Relaxed structures: ZnIrBr6

The Zn and Ir atoms of ZnIrBr6 were arranged in different patterns on the sites that they share. All patterns used one cell of 24 atoms with 6 of these sites, and the atoms and the lattice relaxed.

ZnIrBr6 (P3), unstable to distortion according to a learned potential, relaxed in PBEsol (VASP):
{"group": "P3", "cell": {"a": 6.392, "c": 17.434}, "sites": [["Br", "3d", 0.0021, 0.3482, 0.2399], ["Br", "3d", 0.0097, 0.3634, 0.6002], ["Br", "3d", 0.0229, 0.6632, 0.0762], ["Br", "3d", 0.0262, 0.6958, 0.4156], ["Br", "3d", 0.3241, 0.02, 0.9075], ["Br", "3d", 0.3399, 0.3335, 0.7539], ["Ir", "1a", 0, 0, 0.8295], ["Ir", "1b", "1/3", "2/3", 0.1599], ["Ir", "1b", "1/3", "2/3", 0.6789], ["Zn", "1a", 0, 0, 0.3304], ["Zn", "1c", "2/3", "1/3", 0.1424], ["Zn", "1c", "2/3", "1/3", 0.4051]]}

ZnIrBr6 (P-3), relaxed in PBEsol (VASP):
{"group": "P-3", "cell": {"a": 6.308, "c": 17.794}, "sites": [["Br", "6g", 0.0004, 0.6671, 0.9158], ["Br", "6g", 0.0062, 0.6384, 0.2717], ["Br", "6g", 0.0099, 0.6731, 0.5763], ["Ir", "1b", 0, 0, 0.5], ["Ir", "2d", "1/3", "2/3", 0.35], ["Zn", "1a", 0, 0, 0], ["Zn", "2d", "1/3", "2/3", 0.0001]]}
